Relaxed structures from a DFT study of the reaction O-AlMe(OiPr)* + H2O → O-Al(OH)(OiPr)* + CH4 (co-reactant's ligand exchange; following O-H* + AlMe2(OiPr) → O-AlMe(OiPr)* + CH4; the grafted Al is bonded to one O and one OH of the surface) on hydroxylated α-Al2O3(0001), with 15.3 bridging OH per nm²

They can include metastable forms and reference structures, such as a clean host or a free molecule. Learned potentials proposed many of the starting structures, and made any amorphous part.

A slab (Al50C4H32O86), relaxed in r2SCAN+rVV10 with the first 35 atoms held:
172
Lattice="12.5758 0 0 -6.2879 10.891 0 0 0 25" pbc="T T F"
Al 0.001 0 6
Al 8.085 1.556 6
Al 3.594 3.112 6
Al -0.897 4.668 6
Al 7.187 6.224 6
Al 2.696 7.78 6
Al -1.796 9.335 6
O 11.002 0.59 6.137
O 1.299 1.069 6.137
O 3.871 1.453 6.137
O 6.511 2.146 6.137
O 9.383 2.625 6.137
O -0.621 3.009 6.137
O 2.019 3.702 6.137
O 4.892 4.181 6.137
O 7.464 4.565 6.137
O -2.472 5.258 6.137
O 0.401 5.737 6.137
O 2.972 6.121 6.137
O 5.612 6.814 6.137
O -4.091 7.293 6.137
O -1.519 7.677 6.137
O 1.121 8.369 6.137
O 3.994 8.848 6.137
O 6.565 9.233 6.137
O -3.37 9.925 6.137
O -0.498 10.404 6.137
O 2.074 10.788 6.137
Al 5.39 1.038 7.002
Al 0.899 2.594 7.002
Al 8.984 4.149 7.002
Al 4.492 5.705 7.002
Al 0.001 7.261 7.002
Al -4.49 8.817 7.002
Al 3.594 10.373 7.002
Al 2.696 0.517 7.279
Al 10.779 2.075 7.282
Al 6.291 3.631 7.282
Al 1.795 5.186 7.277
Al -2.694 6.743 7.282
Al 5.392 8.298 7.281
Al 0.898 9.857 7.281
O 4.277 0.068 8.281
O 6.791 0.562 8.28
O 9.599 0.933 8.282
O -0.215 1.616 8.281
O 2.298 2.111 8.273
O 5.109 2.491 8.279
O 7.87 3.178 8.283
O 10.383 3.669 8.279
O 0.613 4.043 8.276
O 3.376 4.733 8.284
O 5.889 5.226 8.28
O 8.701 5.599 8.281
O -1.117 6.292 8.274
O 1.401 6.788 8.273
O 4.206 7.155 8.281
O 6.971 7.843 8.281
O -3.093 8.34 8.276
O -0.282 8.715 8.281
O 2.478 9.404 8.283
O 4.992 9.893 8.279
O -4.773 10.266 8.276
Al 3.598 3.102 9.145
Al 2.692 7.784 9.141
Al 8.087 1.559 9.158
Al -0.904 4.67 9.155
Al 7.193 6.221 9.153
Al -1.8 9.338 9.156
Al -6.282 10.882 9.153
Al 5.392 1.038 9.617
Al 0.888 2.575 9.6
Al 8.986 4.152 9.622
Al 4.495 5.707 9.606
Al -0.016 7.279 9.605
Al -4.484 8.813 9.615
Al 3.595 10.38 9.613
O 2.203 3.574 10.444
O 0.212 5.644 10.425
O 8.363 0.122 10.47
O 11.192 0.477 10.471
O 1.121 0.958 10.463
O 3.873 1.682 10.466
O 6.694 2.038 10.474
O 9.201 2.52 10.473
O -0.608 3.23 10.467
O 4.693 4.084 10.477
O 7.459 4.787 10.467
O -2.278 5.14 10.476
O 2.957 6.346 10.465
O 5.796 6.704 10.464
O 8.302 7.183 10.471
O -1.53 7.903 10.457
O 1.312 8.257 10.48
O 3.818 8.74 10.462
O 6.571 9.455 10.462
O -3.181 9.814 10.466
O -0.679 10.297 10.463
Al 1.757 5.151 11.26
Al 2.709 0.514 11.392
Al 10.789 2.072 11.398
Al 6.286 3.631 11.401
Al -2.689 6.731 11.41
Al 5.411 8.302 11.388
Al 0.899 9.865 11.395
Al -0.009 0.023 11.726
Al 8.069 1.58 11.737
Al 3.562 3.146 11.722
Al -0.877 4.663 11.75
Al 7.16 6.241 11.723
Al 2.719 7.807 11.706
Al -1.799 9.338 11.728
O 6.926 0.45 12.594
O 9.61 1.093 12.574
O -0.404 1.541 12.63
O 2.44 2.019 12.603
O 5.088 2.689 12.587
O 7.655 3.099 12.635
O -2.013 3.529 12.622
O 0.664 4.371 12.624
O 3.113 4.734 12.582
O 6.02 5.12 12.604
H 3.875 5.344 12.615
O 8.679 5.76 12.587
O -1.334 6.195 12.553
O 4.23 7.308 12.559
O 6.769 7.767 12.626
O -2.947 8.227 12.612
H 7.526 8.376 12.648
O -0.246 8.872 12.564
O 2.311 9.329 12.62
O 5.147 9.778 12.602
H 3.049 9.966 12.641
O -4.758 10.44 12.57
O -2.211 10.87 12.62
H 4.834 0.587 12.652
H 0.351 2.153 12.671
H 8.397 3.726 12.672
O 1.569 6.748 12.714
H 0.701 7.215 12.667
H -1.599 3.24 13.44
H 5.514 9.503 13.446
H 7.16 0.205 13.492
H 9.769 1.348 13.483
H 2.798 1.756 13.454
H 5.258 2.916 13.5
H 6.384 4.855 13.452
H 8.818 6.039 13.491
H -1.018 6.352 13.466
H 4.385 7.522 13.478
H -2.611 8.026 13.489
H -0.088 9.077 13.504
H -4.587 10.676 13.481
Al 1.411 5.297 13.936
H 1.643 8.976 14.341
O 0.079 6.219 14.782
H 0.711 7.962 15.035
O 0.945 8.913 15.021
H 2.846 3.614 15.224
H -1.942 4.451 15.158
C 2.57 4.661 15.392
H 3.515 5.217 15.397
H -0.39 3.728 15.647
H -2.401 6.872 15.559
C -1.152 4.465 15.917
C -0.55 5.862 16.001
C -1.617 6.897 16.325
H 2.157 4.731 16.402
H -1.193 7.902 16.353
H 0.199 5.872 16.807
H -1.59 4.165 16.871
H -2.089 6.692 17.288

A slab (Al50C4H32O86), relaxed in r2SCAN+rVV10 with the first 35 atoms held:
172
Lattice="12.5758 0 0 -6.2879 10.891 0 0 0 25" pbc="T T F"
Al 0.001 0 6
Al 8.085 1.556 6
Al 3.594 3.112 6
Al -0.897 4.668 6
Al 7.187 6.224 6
Al 2.696 7.78 6
Al -1.796 9.335 6
O 11.002 0.59 6.137
O 1.299 1.069 6.137
O 3.871 1.453 6.137
O 6.511 2.146 6.137
O 9.383 2.625 6.137
O -0.621 3.009 6.137
O 2.019 3.702 6.137
O 4.892 4.181 6.137
O 7.464 4.565 6.137
O -2.472 5.258 6.137
O 0.401 5.737 6.137
O 2.972 6.121 6.137
O 5.612 6.814 6.137
O -4.091 7.293 6.137
O -1.519 7.677 6.137
O 1.121 8.369 6.137
O 3.994 8.848 6.137
O 6.565 9.233 6.137
O -3.37 9.925 6.137
O -0.498 10.404 6.137
O 2.074 10.788 6.137
Al 5.39 1.038 7.002
Al 0.899 2.594 7.002
Al 8.984 4.149 7.002
Al 4.492 5.705 7.002
Al 0.001 7.261 7.002
Al -4.49 8.817 7.002
Al 3.594 10.373 7.002
Al 2.696 0.517 7.279
Al 10.779 2.075 7.282
Al 6.291 3.631 7.281
Al 1.795 5.186 7.278
Al -2.694 6.743 7.282
Al 5.392 8.298 7.281
Al 0.898 9.857 7.281
O 4.277 0.068 8.28
O 6.791 0.562 8.28
O 9.599 0.933 8.282
O -0.215 1.617 8.282
O 2.298 2.111 8.272
O 5.109 2.491 8.278
O 7.87 3.178 8.282
O 10.383 3.668 8.281
O 0.612 4.043 8.277
O 3.375 4.734 8.284
O 5.889 5.227 8.279
O 8.701 5.599 8.28
O -1.117 6.292 8.275
O 1.401 6.788 8.274
O 4.205 7.155 8.281
O 6.971 7.843 8.28
O -3.093 8.34 8.275
O -0.282 8.715 8.281
O 2.478 9.404 8.283
O 4.992 9.893 8.28
O -4.774 10.267 8.276
Al 3.598 3.102 9.143
Al 2.692 7.785 9.143
Al 8.087 1.559 9.158
Al -0.904 4.671 9.157
Al 7.192 6.221 9.153
Al -1.799 9.338 9.155
Al -6.282 10.882 9.154
Al 5.393 1.037 9.617
Al 0.887 2.574 9.6
Al 8.986 4.152 9.622
Al 4.494 5.708 9.606
Al -0.014 7.279 9.606
Al -4.484 8.814 9.613
Al 3.595 10.381 9.614
O 2.201 3.571 10.442
O 0.215 5.644 10.429
O 8.363 0.123 10.471
O 11.192 0.479 10.473
O 1.121 0.958 10.463
O 3.873 1.681 10.465
O 6.694 2.038 10.473
O 9.201 2.521 10.475
O -0.605 3.231 10.473
O 4.695 4.082 10.471
O 7.457 4.787 10.465
O -2.277 5.138 10.476
O 2.955 6.349 10.465
O 5.795 6.704 10.464
O 8.3 7.183 10.467
O -1.53 7.904 10.453
O 1.312 8.258 10.482
O 3.819 8.742 10.463
O 6.572 9.456 10.462
O -3.181 9.814 10.464
O -0.679 10.297 10.464
Al 1.762 5.147 11.26
Al 2.709 0.514 11.391
Al 10.789 2.074 11.4
Al 6.286 3.631 11.398
Al -2.692 6.732 11.4
Al 5.413 8.303 11.389
Al 0.9 9.865 11.397
Al -0.009 0.023 11.727
Al 8.068 1.581 11.737
Al 3.563 3.144 11.718
Al 7.158 6.241 11.723
Al 2.722 7.813 11.71
Al -1.8 9.338 11.726
Al -0.873 4.666 11.756
O 6.924 0.45 12.595
O 9.609 1.096 12.576
O -0.403 1.542 12.632
O 2.442 2.019 12.604
O 5.088 2.689 12.585
O 7.654 3.1 12.634
O -2.01 3.532 12.631
O 0.667 4.388 12.641
O 3.116 4.732 12.561
O 6.019 5.12 12.602
H 3.878 5.341 12.601
O 8.679 5.757 12.577
O -1.351 6.195 12.551
O 4.232 7.309 12.557
O 6.77 7.768 12.625
O -2.955 8.229 12.601
H 7.53 8.374 12.646
O -0.249 8.866 12.567
O 2.307 9.331 12.626
O 5.149 9.778 12.604
H 3.041 9.972 12.648
O -4.757 10.441 12.569
O -2.211 10.869 12.62
H 4.836 0.585 12.653
H 0.356 2.149 12.674
H 8.395 3.728 12.669
O 1.567 6.775 12.731
H 0.712 7.266 12.671
H 2.811 1.753 13.449
H -1.595 3.235 13.446
H 6.384 4.854 13.45
H -0.95 6.43 13.41
H 5.518 9.499 13.445
H 7.159 0.204 13.493
H 9.765 1.35 13.485
H 5.253 2.928 13.497
H 8.841 6.008 13.486
H 4.386 7.51 13.48
H -2.636 8.017 13.48
H -0.095 9.075 13.508
H -4.588 10.68 13.48
Al 1.401 5.344 13.946
H 1.6 8.931 14.4
O 0.025 6.191 14.792
H -1.706 5.106 14.988
O 0.868 8.92 15.042
H 3.676 5.318 15.13
H 0.628 7.975 15.129
H 2.852 3.802 15.397
C 2.694 4.888 15.358
H -2.124 7.5 15.54
C -0.989 5.655 15.625
H 0.088 3.855 16.184
C -1.731 6.805 16.289
H 2.418 5.21 16.363
C -0.444 4.682 16.66
H -2.566 6.445 16.893
H -1.052 7.37 16.932
H -1.26 4.264 17.253
H 0.25 5.187 17.333

A slab (Al50C4H32O86), relaxed in r2SCAN+rVV10 with the first 35 atoms held:
172
Lattice="12.5758 0 0 -6.2879 10.891 0 0 0 25" pbc="T T F"
Al 0.001 0 6
Al 8.085 1.556 6
Al 3.594 3.112 6
Al -0.897 4.668 6
Al 7.187 6.224 6
Al 2.696 7.78 6
Al -1.796 9.335 6
O 11.002 0.59 6.137
O 1.299 1.069 6.137
O 3.871 1.453 6.137
O 6.511 2.146 6.137
O 9.383 2.625 6.137
O -0.621 3.009 6.137
O 2.019 3.702 6.137
O 4.892 4.181 6.137
O 7.464 4.565 6.137
O -2.472 5.258 6.137
O 0.401 5.737 6.137
O 2.972 6.121 6.137
O 5.612 6.814 6.137
O -4.091 7.293 6.137
O -1.519 7.677 6.137
O 1.121 8.369 6.137
O 3.994 8.848 6.137
O 6.565 9.233 6.137
O -3.37 9.925 6.137
O -0.498 10.404 6.137
O 2.074 10.788 6.137
Al 5.39 1.038 7.002
Al 0.899 2.594 7.002
Al 8.984 4.149 7.002
Al 4.492 5.705 7.002
Al 0.001 7.261 7.002
Al -4.49 8.817 7.002
Al 3.594 10.373 7.002
Al 2.696 0.518 7.28
Al 10.779 2.075 7.282
Al 6.291 3.631 7.282
Al 1.795 5.186 7.278
Al -2.694 6.743 7.281
Al 5.392 8.298 7.281
Al 0.898 9.857 7.281
O 4.277 0.068 8.281
O 6.791 0.561 8.28
O 9.599 0.932 8.282
O -0.215 1.617 8.281
O 2.298 2.112 8.274
O 5.108 2.491 8.279
O 7.869 3.177 8.282
O 10.383 3.669 8.28
O 0.613 4.043 8.277
O 3.375 4.733 8.284
O 5.889 5.227 8.28
O 8.701 5.599 8.28
O -1.117 6.292 8.275
O 1.4 6.787 8.274
O 4.206 7.155 8.28
O 6.971 7.843 8.28
O -3.092 8.34 8.276
O -0.282 8.714 8.281
O 2.478 9.403 8.283
O 4.992 9.893 8.279
O -4.773 10.266 8.276
Al 3.597 3.103 9.146
Al 2.692 7.783 9.141
Al 8.087 1.558 9.157
Al -0.904 4.67 9.156
Al 7.192 6.221 9.152
Al -1.8 9.338 9.155
Al -6.282 10.883 9.153
Al 5.391 1.038 9.617
Al 0.888 2.577 9.602
Al 8.985 4.151 9.622
Al 4.494 5.707 9.606
Al -0.015 7.278 9.606
Al -4.484 8.814 9.614
Al 3.595 10.379 9.612
O 2.201 3.577 10.447
O 0.21 5.645 10.43
O 8.363 0.121 10.469
O 11.193 0.477 10.469
O 1.121 0.958 10.463
O 3.872 1.683 10.466
O 6.694 2.038 10.473
O 9.2 2.518 10.472
O -0.609 3.23 10.467
O 4.694 4.084 10.476
O 7.458 4.786 10.465
O -2.28 5.139 10.478
O 2.957 6.346 10.464
O 5.796 6.704 10.463
O 8.301 7.183 10.469
O -1.53 7.902 10.458
O 1.312 8.255 10.482
O 3.82 8.74 10.461
O 6.572 9.456 10.461
O -3.181 9.814 10.466
O -0.679 10.297 10.463
Al 1.756 5.154 11.27
Al 2.71 0.515 11.394
Al 10.788 2.07 11.394
Al 6.286 3.63 11.399
Al -2.692 6.732 11.407
Al 5.413 8.303 11.386
Al 0.9 9.863 11.393
Al -0.008 0.023 11.725
Al 8.068 1.578 11.736
Al 3.562 3.148 11.723
Al 7.157 6.241 11.721
Al 2.724 7.804 11.706
Al -1.798 9.338 11.727
Al -0.883 4.663 11.751
O 6.926 0.447 12.594
O 9.609 1.089 12.572
O -0.404 1.541 12.628
O 2.438 2.022 12.601
O 5.089 2.688 12.584
O 7.655 3.097 12.635
O -2.017 3.522 12.621
O 0.653 4.375 12.632
O 3.115 4.736 12.579
O 6.021 5.118 12.603
H 3.876 5.348 12.609
O 8.675 5.758 12.581
O -1.355 6.185 12.567
O 4.235 7.308 12.556
O 6.769 7.768 12.624
O -2.951 8.229 12.608
H 7.529 8.375 12.646
O -0.245 8.866 12.566
O 2.315 9.328 12.616
O 5.148 9.779 12.601
H 3.051 9.966 12.635
O -4.757 10.441 12.57
O -2.21 10.869 12.62
H 4.833 0.589 12.653
H 0.351 2.153 12.67
H 8.398 3.723 12.67
O 1.579 6.742 12.721
H 0.723 7.229 12.685
H -1.595 3.223 13.432
H 6.394 4.851 13.447
H -0.962 6.405 13.434
H 5.514 9.504 13.445
H 7.154 0.206 13.495
H 9.769 1.342 13.481
H 2.779 1.771 13.463
H 5.267 2.91 13.498
H 8.828 6.024 13.488
H 4.392 7.517 13.477
H -2.625 8.022 13.486
H -0.085 9.092 13.502
H -4.587 10.678 13.481
Al 1.384 5.289 13.956
H 1.652 9.03 14.319
O 0.101 6.293 14.78
H 3.18 3.783 15.038
H -1.969 4.584 14.981
H 0.734 8.021 15.031
O 0.962 8.974 15.008
C 2.483 4.541 15.407
H -0.589 3.921 15.886
C -1.361 4.697 15.881
H 3.091 5.318 15.887
C -0.722 6.079 15.917
H -1.535 6.823 15.861
H 1.897 4.084 16.21
H -2.004 4.539 16.75
C 0.034 6.333 17.213
H 0.487 7.326 17.202
H 0.825 5.596 17.353
H -0.646 6.277 18.066

A slab (Al50C4H32O86), relaxed in r2SCAN+rVV10 with the first 35 atoms held:
172
Lattice="12.5758 0 0 -6.2879 10.891 0 0 0 25" pbc="T T F"
Al 0.001 0 6
Al 8.085 1.556 6
Al 3.594 3.112 6
Al -0.897 4.668 6
Al 7.187 6.224 6
Al 2.696 7.78 6
Al -1.796 9.335 6
O 11.002 0.59 6.137
O 1.299 1.069 6.137
O 3.871 1.453 6.137
O 6.511 2.146 6.137
O 9.383 2.625 6.137
O -0.621 3.009 6.137
O 2.019 3.702 6.137
O 4.892 4.181 6.137
O 7.464 4.565 6.137
O -2.472 5.258 6.137
O 0.401 5.737 6.137
O 2.972 6.121 6.137
O 5.612 6.814 6.137
O -4.091 7.293 6.137
O -1.519 7.677 6.137
O 1.121 8.369 6.137
O 3.994 8.848 6.137
O 6.565 9.233 6.137
O -3.37 9.925 6.137
O -0.498 10.404 6.137
O 2.074 10.788 6.137
Al 5.39 1.038 7.002
Al 0.899 2.594 7.002
Al 8.984 4.149 7.002
Al 4.492 5.705 7.002
Al 0.001 7.261 7.002
Al -4.49 8.817 7.002
Al 3.594 10.373 7.002
Al 2.696 0.517 7.279
Al 10.779 2.075 7.282
Al 6.291 3.631 7.281
Al 1.796 5.187 7.278
Al -2.694 6.743 7.282
Al 5.392 8.298 7.281
Al 0.898 9.857 7.281
O 4.277 0.068 8.28
O 6.791 0.562 8.28
O 9.599 0.933 8.282
O -0.215 1.616 8.281
O 2.298 2.111 8.273
O 5.109 2.491 8.279
O 7.87 3.178 8.283
O 10.383 3.669 8.28
O 0.613 4.042 8.276
O 3.376 4.733 8.284
O 5.889 5.227 8.28
O 8.702 5.599 8.281
O -1.117 6.292 8.274
O 1.401 6.788 8.274
O 4.206 7.155 8.282
O 6.971 7.843 8.28
O -3.093 8.34 8.276
O -0.282 8.715 8.281
O 2.478 9.404 8.283
O 4.992 9.893 8.28
O -4.774 10.266 8.276
Al 3.598 3.102 9.144
Al 2.692 7.784 9.143
Al 8.087 1.56 9.158
Al -0.903 4.67 9.154
Al 7.193 6.222 9.154
Al -1.8 9.338 9.156
Al -6.282 10.881 9.153
Al 5.393 1.038 9.617
Al 0.888 2.574 9.6
Al 8.986 4.153 9.622
Al 4.495 5.708 9.606
Al -0.015 7.279 9.606
Al -4.484 8.814 9.615
Al 3.594 10.379 9.614
O 2.204 3.572 10.442
O 0.215 5.643 10.422
O 8.363 0.123 10.471
O 11.192 0.478 10.472
O 1.121 0.958 10.463
O 3.873 1.682 10.466
O 6.695 2.04 10.474
O 9.202 2.522 10.475
O -0.608 3.23 10.467
O 4.695 4.084 10.475
O 7.459 4.788 10.467
O -2.277 5.139 10.477
O 2.955 6.347 10.466
O 5.796 6.704 10.464
O 8.302 7.183 10.47
O -1.531 7.904 10.455
O 1.311 8.257 10.483
O 3.817 8.74 10.463
O 6.571 9.455 10.462
O -3.181 9.814 10.466
O -0.679 10.298 10.463
Al 1.759 5.147 11.258
Al 2.709 0.514 11.391
Al 10.79 2.074 11.397
Al 6.287 3.633 11.4
Al -2.688 6.732 11.408
Al 5.411 8.301 11.389
Al 0.899 9.866 11.397
Al -0.009 0.022 11.726
Al 8.069 1.582 11.737
Al 3.563 3.146 11.721
Al -0.874 4.665 11.747
Al 7.162 6.242 11.723
Al 2.716 7.807 11.71
Al -1.799 9.339 11.727
O -1.321 6.205 12.543
O 6.926 0.452 12.595
O 9.611 1.097 12.575
O -0.401 1.543 12.629
O 2.44 2.02 12.601
O 5.089 2.69 12.587
O 7.655 3.1 12.636
O -2.004 3.533 12.636
O 0.666 4.37 12.621
O 3.115 4.735 12.576
O 6.023 5.121 12.604
H 3.876 5.346 12.609
O 8.683 5.762 12.586
O 4.229 7.307 12.559
O 6.768 7.768 12.626
O -2.947 8.227 12.611
H 7.526 8.378 12.649
O -0.248 8.874 12.564
O 2.309 9.329 12.623
O 5.146 9.778 12.603
H 3.048 9.965 12.645
O -4.758 10.44 12.569
O -2.212 10.871 12.62
H 4.834 0.588 12.653
H 0.357 2.151 12.667
H 8.396 3.729 12.675
O 1.564 6.754 12.727
H 0.696 7.219 12.672
H -1.567 3.222 13.434
H 5.511 9.503 13.447
H 7.159 0.207 13.494
H 9.764 1.355 13.484
H 2.797 1.757 13.453
H 5.257 2.921 13.5
H 6.389 4.854 13.451
H 8.822 6.036 13.492
H -1.029 6.344 13.466
H 4.387 7.514 13.479
H -2.612 8.017 13.485
H -0.092 9.079 13.505
H -4.588 10.677 13.481
Al 1.401 5.301 13.937
H 1.627 8.957 14.341
O 0.054 6.177 14.802
H -2.331 4.99 14.905
O 0.928 8.923 15.021
H 0.688 7.977 15.079
H 2.895 3.637 15.201
C 2.583 4.672 15.38
H 3.509 5.261 15.377
H -2.467 6.624 15.599
C -2.079 5.612 15.767
C -0.57 5.671 15.974
H -0.212 4.646 16.168
H 2.181 4.723 16.394
H -2.582 5.206 16.647
H -0.583 7.554 17.025
C -0.21 6.537 17.17
H 0.873 6.588 17.291
H -0.644 6.138 18.09

A slab (Al50C4H30O85), relaxed in r2SCAN+rVV10 with the first 35 atoms held:
169
Lattice="12.5758 0 0 -6.2879 10.891 0 0 0 25" pbc="T T F"
Al 0.001 0 6
Al 8.085 1.556 6
Al 3.594 3.112 6
Al -0.897 4.668 6
Al 7.187 6.224 6
Al 2.696 7.78 6
Al -1.796 9.335 6
O 11.002 0.59 6.137
O 1.299 1.069 6.137
O 3.871 1.453 6.137
O 6.511 2.146 6.137
O 9.383 2.625 6.137
O -0.621 3.009 6.137
O 2.019 3.702 6.137
O 4.892 4.181 6.137
O 7.464 4.565 6.137
O -2.472 5.258 6.137
O 0.401 5.737 6.137
O 2.972 6.121 6.137
O 5.612 6.814 6.137
O -4.091 7.293 6.137
O -1.519 7.677 6.137
O 1.121 8.369 6.137
O 3.994 8.848 6.137
O 6.565 9.233 6.137
O -3.37 9.925 6.137
O -0.498 10.404 6.137
O 2.074 10.788 6.137
Al 5.39 1.038 7.002
Al 0.899 2.594 7.002
Al 8.984 4.149 7.002
Al 4.492 5.705 7.002
Al 0.001 7.261 7.002
Al -4.49 8.817 7.002
Al 3.594 10.373 7.002
Al 2.695 0.518 7.28
Al 10.78 2.075 7.281
Al 6.291 3.631 7.282
Al 1.795 5.187 7.278
Al -2.694 6.743 7.281
Al 5.392 8.298 7.282
Al 0.898 9.856 7.281
O 4.278 0.067 8.283
O 6.791 0.562 8.28
O 9.6 0.933 8.279
O -0.214 1.616 8.28
O 2.299 2.11 8.272
O 5.109 2.49 8.279
O 7.869 3.178 8.282
O 10.382 3.669 8.276
O 0.613 4.042 8.274
O 3.375 4.734 8.284
O 5.889 5.227 8.28
O 8.699 5.6 8.279
O -1.118 6.293 8.273
O 1.401 6.789 8.275
O 4.205 7.155 8.283
O 6.97 7.843 8.281
O -3.093 8.339 8.277
O -0.283 8.716 8.282
O 2.477 9.403 8.284
O 4.992 9.892 8.28
O -4.773 10.266 8.278
Al 3.597 3.102 9.145
Al 2.691 7.784 9.15
Al 8.089 1.559 9.154
Al -0.904 4.669 9.152
Al 7.19 6.222 9.153
Al -1.799 9.337 9.154
Al -6.282 10.882 9.154
Al 5.393 1.038 9.617
Al 0.888 2.576 9.6
Al 8.985 4.154 9.619
Al 4.49 5.709 9.609
Al -0.014 7.276 9.605
Al -4.486 8.814 9.615
Al 3.597 10.378 9.613
O 2.204 3.572 10.442
O 0.213 5.641 10.421
O 8.366 0.127 10.463
O 11.192 0.478 10.471
O 1.121 0.958 10.464
O 3.875 1.68 10.468
O 6.693 2.038 10.475
O 9.201 2.523 10.47
O -0.612 3.229 10.462
O 4.695 4.083 10.473
O 7.458 4.789 10.466
O -2.281 5.14 10.468
O 2.952 6.347 10.471
O 5.793 6.705 10.466
O 8.301 7.185 10.472
O -1.526 7.906 10.461
O 1.304 8.254 10.486
O 3.813 8.74 10.465
O 6.57 9.455 10.464
O -3.18 9.814 10.469
O -0.675 10.299 10.472
Al 1.757 5.148 11.269
Al 2.709 0.515 11.394
Al 10.789 2.075 11.396
Al 6.285 3.634 11.399
Al -2.689 6.728 11.408
Al 5.404 8.303 11.391
Al 0.914 9.868 11.388
Al -0.01 0.024 11.726
Al 8.07 1.588 11.728
Al 3.564 3.147 11.721
Al -0.877 4.666 11.741
Al 7.157 6.245 11.723
Al 2.704 7.807 11.727
Al -1.802 9.337 11.723
O -1.329 6.202 12.538
O 6.943 0.451 12.611
O 9.608 1.101 12.574
O -0.405 1.544 12.628
O 2.445 2.016 12.603
O 5.091 2.685 12.585
O 7.656 3.104 12.633
O -2.014 3.535 12.62
O 0.662 4.358 12.612
O 3.118 4.726 12.576
O 6.019 5.121 12.603
H 3.874 5.342 12.613
O 8.677 5.762 12.588
O 4.225 7.313 12.563
O 6.766 7.769 12.628
O -2.944 8.227 12.615
O -0.245 8.868 12.587
O 2.29 9.333 12.614
O 5.145 9.782 12.603
H 3.04 9.952 12.647
O -4.758 10.442 12.573
O -2.205 10.866 12.628
H 4.833 0.592 12.656
H 0.344 2.164 12.668
H 8.398 3.732 12.669
O 1.559 6.737 12.736
H 0.702 7.223 12.717
H 7.522 8.38 12.65
H 7.334 0.176 13.444
H -1.597 3.259 13.441
H 5.511 9.503 13.446
H 9.773 1.376 13.476
H 2.805 1.758 13.455
H 5.259 2.925 13.496
H 6.381 4.855 13.451
H 8.813 6.047 13.491
H -1.054 6.293 13.48
H 4.369 7.528 13.485
H -2.59 8.005 13.479
H -0.128 9.173 13.488
H -4.595 10.695 13.481
Al 1.354 5.294 13.95
O -0.038 6.099 14.761
H 2.802 3.609 15.215
H -2.064 4.397 15.277
C 2.541 4.661 15.387
H 3.493 5.206 15.372
H -2.458 6.86 15.596
H -0.515 3.668 15.756
C -1.255 4.431 16.014
C -0.616 5.816 16.01
C -1.644 6.893 16.331
H -1.183 7.881 16.291
H 2.146 4.736 16.404
H 0.161 5.841 16.789
H -1.672 4.182 16.993
H -2.083 6.751 17.32
